Relaxed structures: Pnma NiSi(111) on R-3m SnSb2Te4(0001)

3 cells of NiSi(111) on 7 of SnSb2Te4(0001), with [10-1] along [10-10]; the film is strained by +3.3% and −3.2% in the plane and +0.2% along its normal. The learned potential PET-MAD placed the film on the substrate, for up to three pairs of terminations. DFT then relaxed up to 6 Å on each side of the interface, with the rest of the substrate held and the rest of the film rigid, and the same atoms of each slab alone.

The interface (60 Ni, 28 Sb, 60 Si, 14 Sn and 56 Te atoms), relaxed in r2SCAN+rVV10:
218
Lattice="0 7.5049 0 -15.1653 -3.7524 0 0 0 51.84" pbc="T T F"
Te -12.997 -2.498 6.752
Te -15.164 1.255 6.752
Te -10.831 1.255 6.752
Te -6.498 1.255 6.752
Te -2.165 1.255 6.752
Te -8.664 5.007 6.752
Te -4.331 5.007 6.752
Sb -15.161 -3.746 8.417
Sb -12.995 0.007 8.417
Sb -8.662 0.007 8.417
Sb -4.329 0.007 8.417
Sb -10.828 3.759 8.417
Sb -6.495 3.759 8.417
Sb -2.162 3.759 8.417
Te -10.834 -1.249 10.4
Te -6.501 -1.249 10.4
Te -13.001 2.504 10.4
Te -8.668 2.504 10.4
Te -4.335 2.504 10.4
Te -0.002 2.504 10.4
Te -2.168 6.256 10.4
Sn -12.999 -2.502 12.274
Sn -10.832 1.251 12.274
Sn -6.499 1.251 12.274
Sn -2.167 1.251 12.274
Sn -8.666 5.003 12.274
Sn -4.333 5.003 12.274
Sn 0 5.003 12.274
Te -12.999 0 14.154
Te -8.666 0 14.154
Te -4.333 0 14.154
Te 0 0 14.154
Te -10.832 3.752 14.154
Te -6.499 3.752 14.154
Te -2.167 3.752 14.154
Sb -10.832 -1.251 16.129
Sb -6.499 -1.251 16.129
Sb -12.999 2.502 16.129
Sb -8.666 2.502 16.129
Sb -4.333 2.502 16.129
Sb 0 2.502 16.129
Sb -2.167 6.254 16.129
Te -12.999 -2.502 17.787
Te -10.832 1.251 17.787
Te -6.499 1.251 17.787
Te -2.167 1.251 17.787
Te -8.666 5.003 17.787
Te -4.333 5.003 17.787
Te 0 5.003 17.787
Te -12.999 0 20.863
Te -8.666 0 20.863
Te -4.333 0 20.863
Te 0 0 20.863
Te -10.832 3.752 20.863
Te -6.499 3.752 20.863
Te -2.167 3.752 20.863
Sb -10.832 -1.251 22.521
Sb -6.499 -1.251 22.521
Sb -12.999 2.502 22.521
Sb -8.666 2.502 22.521
Sb -4.333 2.502 22.521
Sb 0 2.502 22.521
Sb -2.167 6.254 22.521
Te -12.999 -2.502 24.496
Te -10.832 1.251 24.496
Te -6.499 1.251 24.496
Te -2.167 1.251 24.496
Te -8.666 5.003 24.496
Te -4.333 5.003 24.496
Te 0 5.003 24.496
Sn -12.999 0 26.377
Sn -8.666 0 26.377
Sn -4.333 0 26.377
Sn 0 0 26.377
Sn -10.832 3.752 26.377
Sn -6.499 3.752 26.377
Sn -2.167 3.752 26.377
Te -15.114 -1.269 28.172
Te -10.8 -1.213 28.217
Te -8.685 2.463 28.185
Te -2.126 6.251 28.241
Te -6.544 -1.235 28.258
Te -4.33 2.531 28.296
Te -13.03 2.556 28.254
Sb -10.899 1.333 30.127
Sb -4.331 5.034 30.107
Sb -0.026 4.998 30.07
Sb -12.929 -2.398 30.176
Sb -2.221 1.377 30.211
Sb -8.676 4.928 30.174
Sb -6.3 1.338 31.47
Te -8.838 -0.071 31.731
Te -0.011 7.433 31.721
Te -12.933 0.076 31.907
Te -10.884 3.957 32.029
Te -2.405 3.814 32.141
Te -3.752 -0.15 32.162
Te -6.35 4.617 32.332
Ni -1.708 6.051 33.546
Ni -11.721 -1.498 33.583
Ni -6.686 2.457 33.615
Ni -4.398 3.631 33.892
Ni -14.547 3.476 34.035
Ni -9.432 -0.277 34.054
Si -7.83 -1.765 34.548
Si -12.869 2.013 34.489
Si -2.736 2.124 34.535
Si -13.415 -2.307 34.845
Si -5.795 0.752 34.756
Si -8.364 1.51 34.805
Ni -10.587 2.224 34.814
Si -0.636 4.504 34.812
Ni -5.555 5.989 34.795
Ni -0.481 2.233 34.854
Si -10.764 4.479 34.905
Si -3.29 5.226 34.95
Ni -3.519 0.008 34.951
Ni -13.61 -0.062 35.106
Ni -8.531 3.71 35.14
Si -11.302 0.047 35.255
Si -1.213 0.054 35.27
Si -6.205 3.821 35.365
Ni -4.518 2.212 35.983
Ni -9.542 -1.575 36.125
Ni -14.58 2.187 36.1
Ni -7.436 -0.153 36.171
Ni -12.456 3.57 36.244
Ni -2.319 3.592 36.291
Si -10.728 1.942 37.017
Si -0.616 1.935 37.037
Si -5.683 5.718 37.013
Ni -13.498 -1.679 37.199
Ni -8.435 2.081 37.211
Ni -3.393 5.871 37.201
Si -3.541 0.615 37.295
Si -13.63 0.565 37.356
Si -6.149 1.274 37.396
Si -8.581 4.315 37.388
Si -1.057 5.052 37.435
Si -11.204 -2.478 37.45
Ni -11.376 -0.224 37.571
Ni -1.281 -0.213 37.575
Ni -6.298 3.524 37.618
Si -9.082 -0.05 37.795
Si -14.144 3.689 37.8
Si -4.017 3.686 37.783
Ni -7.368 -1.624 38.501
Ni -12.415 2.11 38.51
Ni -2.309 2.116 38.513
Ni -5.148 -0.312 38.766
Ni -10.215 3.419 38.793
Ni -0.099 3.425 38.789
Si -13.547 -1.906 39.486
Si -8.492 1.846 39.486
Si -3.437 5.599 39.486
Ni -11.262 -1.762 39.709
Ni -6.207 1.991 39.709
Ni -1.152 5.743 39.709
Si -11.43 0.486 39.849
Si -1.319 0.486 39.849
Si -6.374 4.238 39.849
Si -14.009 1.171 39.935
Si -3.899 1.171 39.935
Si -8.954 4.923 39.935
Ni -9.125 -0.335 40.075
Ni -14.18 3.417 40.075
Ni -4.07 3.417 40.075
Si -6.839 -0.19 40.299
Si -11.894 3.562 40.299
Si -1.784 3.562 40.299
Ni -10.175 1.988 40.997
Ni -0.064 1.988 40.997
Ni -5.12 5.74 40.997
Ni -13.031 -0.441 41.252
Ni -2.921 -0.441 41.252
Ni -7.976 3.312 41.252
Si -11.289 -1.993 41.991
Si -6.234 1.759 41.991
Si -1.179 5.512 41.991
Ni -9.012 -1.844 42.152
Ni -14.067 1.908 42.152
Ni -3.957 1.908 42.152
Si -14.249 -3.358 42.361
Si -9.194 0.395 42.361
Si -11.793 1.054 42.442
Si -1.683 1.054 42.442
Si -4.139 4.147 42.361
Si -6.738 4.807 42.442
Ni -6.877 -0.428 42.558
Ni -11.932 3.325 42.558
Ni -1.822 3.325 42.558
Si -14.707 -0.241 42.755
Si -4.597 -0.241 42.755
Si -9.652 3.512 42.755
Ni -12.966 -1.868 43.469
Ni -7.911 1.885 43.469
Ni -2.856 5.637 43.469
Ni -10.785 -0.527 43.834
Ni -5.73 3.225 43.834
Ni -0.675 6.978 43.834
Si -9.099 -2.019 44.505
Si -14.154 1.734 44.505
Si -4.044 1.734 44.505
Ni -11.819 1.723 44.659
Ni -1.709 1.723 44.659
Ni -6.764 5.475 44.659
Si -14.561 -2.748 44.945
Si -7.118 0.178 44.895
Si -9.506 1.004 44.945
Si -12.173 3.93 44.895
Si -2.063 3.93 44.895
Si -4.451 4.756 44.945
Ni -14.935 -0.46 44.956
Ni -4.825 -0.46 44.956
Ni -9.88 3.292 44.956
Si -12.713 -0.268 45.129
Si -2.602 -0.268 45.129
Si -7.657 3.485 45.129

The strained slab of Pnma NiSi(111) alone (60 Ni and 60 Si atoms), relaxed in r2SCAN+rVV10:
120
Lattice="0 7.5049 0 -15.1653 -3.7524 0 0 0 25.6" pbc="T T F"
Ni -11.63 -1.294 7.105
Ni -6.573 2.457 7.104
Ni -1.518 6.223 7.108
Ni -9.355 -0.177 7.498
Ni -14.415 3.571 7.495
Ni -4.301 3.576 7.498
Si -7.735 -1.711 7.849
Si -12.791 2.042 7.85
Si -2.681 2.042 7.847
Si -5.649 0.759 8.132
Si -10.706 4.512 8.132
Si -0.594 4.516 8.127
Si -13.333 -2.175 8.178
Si -8.276 1.581 8.181
Ni -10.516 2.274 8.226
Ni -0.407 2.277 8.226
Si -3.219 5.333 8.177
Ni -5.459 6.026 8.226
Ni -13.565 0.034 8.514
Ni -3.452 0.035 8.511
Ni -8.51 3.788 8.515
Si -11.247 0.164 8.684
Si -1.136 0.169 8.692
Si -6.193 3.916 8.684
Ni -9.51 -1.541 9.47
Ni -14.565 2.212 9.471
Ni -4.454 2.211 9.47
Ni -7.38 -0.119 9.57
Ni -12.435 3.634 9.57
Ni -2.325 3.635 9.568
Si -10.726 2.016 10.408
Si -0.616 2.019 10.409
Si -5.672 5.769 10.409
Ni -13.481 -1.633 10.562
Ni -8.426 2.12 10.562
Ni -3.371 5.872 10.561
Si -13.615 0.615 10.746
Si -3.504 0.614 10.746
Si -8.56 4.367 10.747
Si -11.176 -2.445 10.785
Si -6.121 1.307 10.784
Si -1.066 5.06 10.784
Ni -11.337 -0.189 10.948
Ni -6.282 3.563 10.948
Ni -1.226 -0.189 10.951
Si -9.044 -0.024 11.159
Si -14.098 3.729 11.159
Si -3.989 3.729 11.158
Ni -7.347 -1.595 11.896
Ni -12.401 2.157 11.896
Ni -2.292 2.158 11.896
Ni -5.136 -0.289 12.167
Ni -10.192 3.464 12.167
Ni -0.081 3.464 12.168
Si -13.532 -1.868 12.859
Si -8.477 1.884 12.859
Si -3.422 5.637 12.859
Ni -11.248 -1.724 13.082
Ni -6.192 2.029 13.082
Ni -1.137 5.781 13.082
Si -11.415 0.524 13.222
Si -1.304 0.524 13.222
Si -6.359 4.276 13.222
Si -13.994 1.209 13.308
Si -3.884 1.209 13.308
Si -8.939 4.961 13.308
Ni -9.11 -0.297 13.449
Ni -14.165 3.455 13.449
Ni -4.055 3.455 13.449
Si -6.824 -0.152 13.672
Si -11.879 3.6 13.672
Si -1.769 3.6 13.672
Ni -10.16 2.026 14.37
Ni -0.05 2.026 14.37
Ni -5.105 5.778 14.37
Ni -13.016 -0.403 14.625
Ni -2.906 -0.403 14.625
Ni -7.961 3.35 14.625
Si -11.274 -1.955 15.364
Si -6.219 1.797 15.364
Si -1.164 5.55 15.364
Ni -8.997 -1.806 15.525
Ni -14.052 1.946 15.525
Ni -3.942 1.946 15.525
Si -14.234 -3.32 15.734
Si -9.179 0.433 15.734
Si -4.124 4.185 15.734
Si -11.778 1.092 15.815
Si -1.668 1.092 15.815
Si -6.723 4.845 15.815
Ni -6.862 -0.39 15.931
Ni -11.918 3.363 15.931
Ni -1.807 3.363 15.931
Si -14.692 -0.203 16.128
Si -4.582 -0.203 16.128
Si -9.637 3.55 16.128
Ni -12.951 -1.83 16.842
Ni -7.896 1.923 16.842
Ni -2.841 5.675 16.842
Ni -10.77 -0.489 17.207
Ni -5.715 3.263 17.207
Ni -0.66 7.016 17.207
Si -9.084 -1.981 17.878
Si -14.139 1.772 17.878
Si -4.029 1.772 17.878
Ni -11.805 1.761 18.032
Ni -1.694 1.761 18.032
Ni -6.75 5.513 18.032
Si -14.546 -2.71 18.318
Ni -14.92 -0.422 18.329
Ni -4.81 -0.422 18.329
Si -7.103 0.216 18.268
Si -9.491 1.042 18.318
Ni -9.865 3.33 18.329
Si -12.158 3.968 18.268
Si -2.048 3.968 18.268
Si -4.436 4.794 18.318
Si -12.698 -0.23 18.502
Si -2.587 -0.23 18.502
Si -7.643 3.523 18.502

The interface (60 Ni, 28 Sb, 60 Si, 14 Sn and 56 Te atoms), relaxed in r2SCAN+rVV10:
218
Lattice="0 7.5049 0 -15.1653 -3.7524 0 0 0 51.84" pbc="T T F"
Te -12.997 -2.498 6.63
Te -15.164 1.255 6.63
Te -10.831 1.255 6.63
Te -6.498 1.255 6.63
Te -2.165 1.255 6.63
Te -8.664 5.007 6.63
Te -4.331 5.007 6.63
Sb -15.161 -3.746 8.295
Sb -12.995 0.007 8.295
Sb -8.662 0.007 8.295
Sb -4.329 0.007 8.295
Sb -10.828 3.759 8.295
Sb -6.495 3.759 8.295
Sb -2.162 3.759 8.295
Te -10.834 -1.249 10.279
Te -6.501 -1.249 10.279
Te -13.001 2.504 10.279
Te -8.668 2.504 10.279
Te -4.335 2.504 10.279
Te -0.002 2.504 10.279
Te -2.168 6.256 10.279
Sn -12.999 -2.502 12.152
Sn -10.832 1.251 12.152
Sn -6.499 1.251 12.152
Sn -2.167 1.251 12.152
Sn -8.666 5.003 12.152
Sn -4.333 5.003 12.152
Sn 0 5.003 12.152
Te -12.999 0 14.032
Te -8.666 0 14.032
Te -4.333 0 14.032
Te 0 0 14.032
Te -10.832 3.752 14.032
Te -6.499 3.752 14.032
Te -2.167 3.752 14.032
Sb -10.832 -1.251 16.008
Sb -6.499 -1.251 16.008
Sb -12.999 2.502 16.008
Sb -8.666 2.502 16.008
Sb -4.333 2.502 16.008
Sb 0 2.502 16.008
Sb -2.167 6.254 16.008
Te -12.999 -2.502 17.665
Te -10.832 1.251 17.665
Te -6.499 1.251 17.665
Te -2.167 1.251 17.665
Te -8.666 5.003 17.665
Te -4.333 5.003 17.665
Te 0 5.003 17.665
Te -12.999 0 20.742
Te -8.666 0 20.742
Te -4.333 0 20.742
Te 0 0 20.742
Te -10.832 3.752 20.742
Te -6.499 3.752 20.742
Te -2.167 3.752 20.742
Sb -10.832 -1.251 22.399
Sb -6.499 -1.251 22.399
Sb -12.999 2.502 22.399
Sb -8.666 2.502 22.399
Sb -4.333 2.502 22.399
Sb 0 2.502 22.399
Sb -2.167 6.254 22.399
Te -12.999 -2.502 24.374
Te -10.832 1.251 24.374
Te -6.499 1.251 24.374
Te -2.167 1.251 24.374
Te -8.666 5.003 24.374
Te -4.333 5.003 24.374
Te 0 5.003 24.374
Sn -12.999 0 26.255
Sn -8.666 0 26.255
Sn -4.333 0 26.255
Sn 0 0 26.255
Sn -10.832 3.752 26.255
Sn -6.499 3.752 26.255
Sn -2.167 3.752 26.255
Te -15.16 -1.259 28.095
Te -6.487 -1.289 28.078
Te -8.674 2.513 28.081
Te -4.31 2.502 28.114
Te -10.849 -1.238 28.173
Te -12.99 2.483 28.163
Te -2.124 6.253 28.172
Sb -6.493 1.31 29.992
Sb -12.918 -2.517 30.062
Sb -15.008 1.149 30.131
Sb -2.269 1.372 30.087
Sb -8.744 4.872 30.092
Sb -4.304 5.081 30.093
Sb -10.818 1.14 30.23
Te -4.398 0.152 31.73
Te -8.545 -0.098 31.761
Te -6.503 3.676 31.779
Te -0.076 7.381 31.769
Te -2.131 3.932 31.882
Te -10.956 3.881 32.002
Te -12.694 -0.103 32.077
Ni -11.079 -1.678 33.734
Ni -0.951 5.846 33.739
Ni -5.949 2.16 33.786
Si -9.532 0.002 34.262
Si -14.494 3.76 34.318
Si -4.454 3.776 34.306
Ni -7.172 -0.199 34.545
Si -12.465 1.334 34.54
Ni -2.158 3.521 34.468
Ni -12.195 3.568 34.513
Si -4.831 0.428 34.612
Si -2.394 1.248 34.624
Si -7.418 5.045 34.559
Si -14.981 0.416 34.66
Si -9.764 4.218 34.657
Ni -10.185 2.041 34.941
Ni -0.113 2.006 34.942
Ni -5.161 5.777 34.943
Si -12.972 -1.776 34.991
Si -7.886 1.988 34.95
Si -2.855 5.766 34.986
Ni -11.308 -0.199 35.766
Ni -1.155 -0.215 35.8
Ni -6.228 3.569 35.839
Ni -9.1 -1.509 35.995
Ni -14.18 2.159 35.951
Ni -4.073 2.189 35.964
Si -7.377 0.056 36.746
Si -12.441 3.798 36.741
Si -2.332 3.789 36.707
Ni -5.088 -0.099 36.984
Ni -0.043 3.641 36.995
Ni -10.159 3.658 36.969
Si -10.322 1.389 37.132
Si -0.21 1.391 37.144
Si -12.923 0.719 37.165
Si -2.806 0.725 37.169
Si -7.87 4.488 37.171
Si -5.249 5.159 37.153
Ni -13.089 -1.545 37.319
Ni -8.044 2.219 37.29
Ni -2.959 5.965 37.318
Si -10.793 -1.681 37.528
Si -5.748 2.058 37.536
Si -0.672 5.798 37.533
Ni -9.062 -0.105 38.273
Ni -14.119 3.635 38.259
Ni -4.002 3.644 38.265
Ni -6.88 -1.424 38.536
Ni -11.931 2.318 38.529
Ni -1.823 2.325 38.528
Si -5.159 0.158 39.236
Si -10.214 3.911 39.236
Si -0.104 3.911 39.236
Ni -12.985 0.014 39.459
Ni -2.875 0.014 39.459
Ni -7.93 3.766 39.459
Si -13.152 -2.233 39.599
Si -8.097 1.519 39.599
Si -3.042 5.271 39.599
Si -10.676 0.834 39.685
Si -0.566 0.834 39.685
Si -5.621 4.587 39.685
Ni -10.847 -1.412 39.825
Ni -5.792 2.34 39.825
Ni -0.737 6.093 39.825
Si -8.561 -1.558 40.049
Si -13.616 2.195 40.049
Si -3.506 2.195 40.049
Ni -6.843 -0.002 40.721
Ni -11.898 3.751 40.721
Ni -1.788 3.751 40.721
Ni -14.76 -1.311 41.012
Ni -9.704 2.442 41.012
Ni -4.649 6.194 41.012
Si -13.037 0.268 41.728
Si -2.927 0.268 41.728
Si -7.982 4.02 41.728
Ni -10.747 0.114 41.941
Ni -0.636 0.114 41.941
Ni -5.691 3.867 41.941
Si -13.527 -2.852 42.124
Si -10.937 -2.138 42.087
Si -8.472 0.9 42.124
Si -5.881 1.614 42.087
Si -3.417 4.653 42.124
Si -0.827 5.367 42.087
Ni -8.627 -1.339 42.336
Ni -13.682 2.413 42.336
Ni -3.572 2.413 42.336
Si -6.33 -1.47 42.513
Si -11.386 2.282 42.513
Si -1.275 2.282 42.513
Ni -14.743 0.138 43.223
Ni -4.633 0.138 43.223
Ni -9.688 3.89 43.223
Ni -12.613 -1.268 43.431
Ni -7.558 2.484 43.431
Ni -2.503 6.237 43.431
Si -10.918 0.319 44.285
Si -0.808 0.319 44.285
Si -5.863 4.072 44.285
Ni -8.621 0.323 44.369
Ni -13.677 4.076 44.369
Ni -3.566 4.076 44.369
Si -11.383 -2.771 44.63
Si -6.328 0.982 44.63
Si -1.273 4.734 44.63
Ni -6.696 -1.278 44.695
Ni -11.751 2.474 44.695
Ni -1.641 2.474 44.695
Si -9.107 -1.811 44.756
Si -14.162 1.941 44.756
Si -4.052 1.941 44.756
Si -14.503 -1.408 44.971
Si -9.447 2.344 44.971
Si -4.392 6.097 44.971
Ni -12.943 0.217 45.27
Ni -2.833 0.217 45.27
Ni -7.888 3.97 45.27

The strained slab of Pnma NiSi(111) alone (60 Ni and 60 Si atoms), relaxed in r2SCAN+rVV10:
120
Lattice="0 7.5049 0 -15.1653 -3.7524 0 0 0 25.6" pbc="T T F"
Ni -10.835 -1.7 7.121
Ni -5.78 2.052 7.121
Ni -0.725 5.805 7.12
Si -9.29 -0.058 7.431
Si -14.345 3.695 7.431
Si -4.235 3.695 7.431
Si -14.735 0.314 7.72
Si -4.625 0.314 7.72
Si -9.68 4.066 7.72
Ni -7.001 -0.24 7.77
Si -12.41 1.264 7.751
Si -2.3 1.264 7.751
Ni -12.056 3.513 7.77
Ni -1.946 3.513 7.77
Si -7.355 5.017 7.751
Si -12.866 -1.826 8.117
Ni -10.119 1.926 8.067
Si -7.811 1.926 8.117
Ni -0.008 1.927 8.067
Ni -5.063 5.679 8.067
Si -2.756 5.679 8.117
Ni -11.195 -0.224 8.972
Ni -1.085 -0.224 8.973
Ni -6.14 3.528 8.973
Ni -9.038 -1.615 9.178
Ni -14.093 2.138 9.178
Ni -3.983 2.138 9.178
Si -7.344 0.002 9.935
Si -12.399 3.755 9.935
Si -2.289 3.755 9.935
Ni -15.159 -0.137 10.114
Ni -5.049 -0.137 10.114
Ni -10.104 3.616 10.114
Si -12.846 0.673 10.34
Si -2.736 0.673 10.34
Si -10.251 1.366 10.294
Si -0.141 1.366 10.294
Si -7.791 4.426 10.34
Si -5.196 5.119 10.294
Ni -13.025 -1.576 10.474
Ni -7.97 2.176 10.474
Ni -2.915 5.928 10.474
Si -10.738 -1.736 10.698
Si -5.682 2.016 10.698
Si -0.627 5.769 10.698
Ni -9.024 -0.154 11.443
Ni -14.079 3.598 11.443
Ni -3.969 3.598 11.443
Ni -6.825 -1.469 11.704
Ni -11.881 2.283 11.704
Ni -1.77 2.283 11.704
Si -5.112 0.115 12.4
Si -10.167 3.868 12.4
Si -0.057 3.868 12.4
Ni -12.937 -0.03 12.623
Ni -2.827 -0.03 12.623
Ni -7.882 3.723 12.623
Si -13.104 -2.277 12.764
Si -10.629 0.791 12.849
Si -0.518 0.791 12.849
Si -8.049 1.476 12.764
Si -5.574 4.543 12.849
Si -2.994 5.228 12.764
Ni -10.8 -1.456 12.99
Ni -5.745 2.297 12.99
Ni -0.689 6.049 12.99
Si -8.514 -1.601 13.213
Si -13.569 2.152 13.213
Si -3.458 2.152 13.213
Ni -6.795 -0.045 13.885
Ni -11.851 3.707 13.885
Ni -1.74 3.707 13.885
Ni -14.712 -1.354 14.176
Ni -9.657 2.398 14.176
Ni -4.602 6.151 14.176
Si -12.989 0.225 14.892
Si -2.879 0.225 14.892
Si -7.934 3.977 14.892
Ni -10.699 0.071 15.105
Ni -0.589 0.071 15.105
Ni -5.644 3.824 15.105
Si -13.48 -2.895 15.289
Si -10.889 -2.181 15.251
Si -8.425 0.857 15.289
Si -5.834 1.571 15.251
Si -3.369 4.61 15.289
Si -0.779 5.323 15.251
Ni -8.579 -1.383 15.5
Ni -13.634 2.37 15.5
Ni -3.524 2.37 15.5
Si -6.283 -1.513 15.678
Si -11.338 2.239 15.678
Si -1.228 2.239 15.678
Ni -14.695 0.095 16.387
Ni -4.585 0.095 16.387
Ni -9.64 3.847 16.387
Ni -12.566 -1.311 16.595
Ni -7.511 2.441 16.595
Ni -2.455 6.194 16.595
Si -10.871 0.276 17.449
Si -0.76 0.276 17.449
Si -5.816 4.028 17.449
Ni -8.574 0.28 17.533
Ni -13.629 4.033 17.533
Ni -3.519 4.033 17.533
Si -6.281 0.938 17.794
Si -11.336 4.691 17.794
Si -1.226 4.691 17.794
Si -9.059 -1.855 17.92
Ni -6.648 -1.321 17.859
Si -14.114 1.898 17.92
Si -4.004 1.898 17.92
Ni -11.703 2.431 17.859
Ni -1.593 2.431 17.859
Si -14.455 -1.452 18.135
Si -9.4 2.301 18.135
Si -4.345 6.053 18.135
Ni -12.895 0.174 18.434
Ni -2.785 0.174 18.434
Ni -7.84 3.926 18.434

The interface (60 Ni, 28 Sb, 60 Si, 14 Sn and 56 Te atoms), relaxed in r2SCAN+rVV10:
218
Lattice="0 7.5049 0 -15.1653 -3.7524 0 0 0 53.76" pbc="T T F"
Te -12.997 -2.498 7.415
Te -15.164 1.255 7.415
Te -10.831 1.255 7.415
Te -6.498 1.255 7.415
Te -2.165 1.255 7.415
Te -8.664 5.007 7.415
Te -4.331 5.007 7.415
Sb -15.161 -3.746 9.08
Sb -12.995 0.007 9.08
Sb -8.662 0.007 9.08
Sb -4.329 0.007 9.08
Sb -10.828 3.759 9.08
Sb -6.495 3.759 9.08
Sb -2.162 3.759 9.08
Te -10.834 -1.249 11.063
Te -6.501 -1.249 11.063
Te -13.001 2.504 11.063
Te -8.668 2.504 11.063
Te -4.335 2.504 11.063
Te -0.002 2.504 11.063
Te -2.168 6.256 11.063
Sn -12.999 -2.502 12.936
Sn -10.832 1.251 12.936
Sn -6.499 1.251 12.936
Sn -2.167 1.251 12.936
Sn -8.666 5.003 12.936
Sn -4.333 5.003 12.936
Sn 0 5.003 12.936
Te -12.999 0 14.817
Te -8.666 0 14.817
Te -4.333 0 14.817
Te 0 0 14.817
Te -10.832 3.752 14.817
Te -6.499 3.752 14.817
Te -2.167 3.752 14.817
Sb -10.832 -1.251 16.792
Sb -6.499 -1.251 16.792
Sb -12.999 2.502 16.792
Sb -8.666 2.502 16.792
Sb -4.333 2.502 16.792
Sb 0 2.502 16.792
Sb -2.167 6.254 16.792
Te -12.999 -2.502 18.45
Te -10.832 1.251 18.45
Te -6.499 1.251 18.45
Te -2.167 1.251 18.45
Te -8.666 5.003 18.45
Te -4.333 5.003 18.45
Te 0 5.003 18.45
Te -12.999 0 21.526
Te -8.666 0 21.526
Te -4.333 0 21.526
Te 0 0 21.526
Te -10.832 3.752 21.526
Te -6.499 3.752 21.526
Te -2.167 3.752 21.526
Sb -10.832 -1.251 23.184
Sb -6.499 -1.251 23.184
Sb -12.999 2.502 23.184
Sb -8.666 2.502 23.184
Sb -4.333 2.502 23.184
Sb 0 2.502 23.184
Sb -2.167 6.254 23.184
Te -12.999 -2.502 25.159
Te -10.832 1.251 25.159
Te -6.499 1.251 25.159
Te -2.167 1.251 25.159
Te -8.666 5.003 25.159
Te -4.333 5.003 25.159
Te 0 5.003 25.159
Sn -12.999 0 27.04
Sn -8.666 0 27.04
Sn -4.333 0 27.04
Sn 0 0 27.04
Sn -10.832 3.752 27.04
Sn -6.499 3.752 27.04
Sn -2.167 3.752 27.04
Te -8.587 2.424 28.768
Te -10.834 -1.174 28.851
Te -13.056 2.509 28.919
Te -4.349 2.486 28.933
Te -0.031 2.557 28.925
Te -6.509 -1.268 28.951
Te -2.141 6.252 28.981
Sb -0.063 5.018 30.85
Sb -12.568 -2.325 30.898
Sb -2.255 1.373 30.903
Sb -10.646 1.555 30.908
Sb -4.409 5.066 30.856
Sb -6.515 1.203 30.96
Sb -9.785 4.514 31.164
Te -8.754 -0.042 32.461
Te -6.595 3.844 32.507
Te -4.36 -0.038 32.643
Te -12.649 0.107 32.658
Te -0.034 0.092 32.663
Te -2.291 3.732 32.698
Te -10.545 3.591 33.819
Si -11.182 -0.371 34.976
Si -1.06 -0.261 35.018
Si -5.957 3.407 34.979
Ni -8.872 -0.061 35.062
Si -14.114 -1.421 35.23
Ni -3.687 3.71 35.227
Si -4.047 5.977 35.215
Si -1.433 3.031 35.327
Ni -14.007 3.825 35.26
Si -6.649 -0.774 35.418
Si -8.959 2.168 35.379
Ni -11.735 -2.48 35.573
Si -4.415 1.522 35.606
Ni -1.761 5.238 35.615
Si -9.327 -2.231 35.663
Ni -6.761 1.43 35.671
Si -14.659 1.54 35.704
Si -12.275 2.523 35.673
Ni -2.847 -0.015 36.389
Ni -12.936 0.112 36.437
Ni -7.771 3.708 36.473
Ni -10.696 1.255 36.637
Ni -0.625 1.342 36.639
Ni -5.663 5.053 36.618
Si -8.956 -0.283 37.393
Si -3.929 3.44 37.433
Si -14.081 3.511 37.467
Si -11.953 -1.619 37.737
Ni -6.68 -0.148 37.715
Ni -11.761 3.607 37.691
Ni -1.647 3.626 37.661
Si -4.414 -0.985 37.837
Si -14.521 -0.935 37.838
Si -9.468 2.793 37.834
Si -1.845 5.894 37.812
Si -6.853 2.1 37.852
Ni -14.711 1.339 38.029
Ni -4.587 1.292 37.991
Ni -9.662 5.059 37.956
Si -2.294 1.436 38.187
Si -7.349 5.202 38.201
Si -12.392 1.45 38.254
Ni -10.68 -0.135 38.91
Ni -5.615 3.637 38.943
Ni -0.585 -0.116 38.965
Ni -13.542 -2.544 39.212
Ni -8.491 1.187 39.213
Ni -3.423 4.937 39.222
Si -6.763 -0.422 39.945
Si -11.821 3.35 39.931
Si -1.71 3.34 39.915
Ni -14.599 -0.246 40.137
Ni -4.488 -0.246 40.137
Ni -9.543 3.506 40.137
Si -9.71 -1.751 40.277
Si -14.765 2.001 40.277
Si -4.655 2.001 40.277
Si -12.29 -1.067 40.363
Si -7.235 2.686 40.363
Si -2.18 6.438 40.363
Ni -12.461 1.18 40.504
Ni -2.351 1.18 40.504
Ni -7.406 4.932 40.504
Si -10.175 1.325 40.727
Si -0.065 1.325 40.727
Si -5.12 5.078 40.727
Ni -8.455 -0.236 41.403
Ni -13.51 3.517 41.403
Ni -3.4 3.517 41.403
Ni -11.312 -2.677 41.697
Ni -6.257 1.076 41.697
Ni -1.202 4.828 41.697
Si -14.66 -0.503 42.41
Si -4.55 -0.503 42.41
Si -9.605 3.25 42.41
Ni -12.367 -0.345 42.621
Ni -2.257 -0.345 42.621
Ni -7.312 3.408 42.621
Si -7.476 -1.83 42.783
Si -10.088 -1.135 42.817
Si -12.531 1.922 42.783
Si -2.421 1.922 42.783
Si -15.143 2.617 42.817
Si -5.032 2.617 42.817
Ni -10.243 1.105 42.996
Ni -0.133 1.105 42.996
Ni -5.188 4.858 42.996
Si -13.001 -2.538 43.184
Si -7.946 1.214 43.184
Si -2.891 4.967 43.184
Ni -6.22 -0.378 43.974
Ni -11.275 3.374 43.974
Ni -1.165 3.374 43.974
Ni -14.202 1.027 44.085
Ni -4.092 1.027 44.085
Ni -9.147 4.78 44.085
Si -12.443 -0.646 44.897
Si -7.388 3.107 44.897
Si -2.333 6.859 44.897
Ni -10.134 -0.525 45.049
Ni -5.079 3.227 45.049
Ni -0.024 6.98 45.049
Ni -13.184 -2.759 45.395
Si -7.928 -1.26 45.387
Ni -8.129 0.993 45.395
Si -10.38 1.69 45.351
Si -0.269 1.69 45.351
Si -12.983 2.492 45.387
Si -2.873 2.492 45.387
Ni -3.074 4.746 45.395
Si -5.324 5.442 45.351
Si -10.897 -2.562 45.714
Si -5.842 1.19 45.714
Si -0.787 4.943 45.714
Ni -14.34 -0.335 46.084
Ni -4.23 -0.335 46.084
Ni -9.285 3.418 46.084
Ni -12.061 0.829 46.485
Ni -1.951 0.829 46.485
Ni -7.006 4.581 46.485
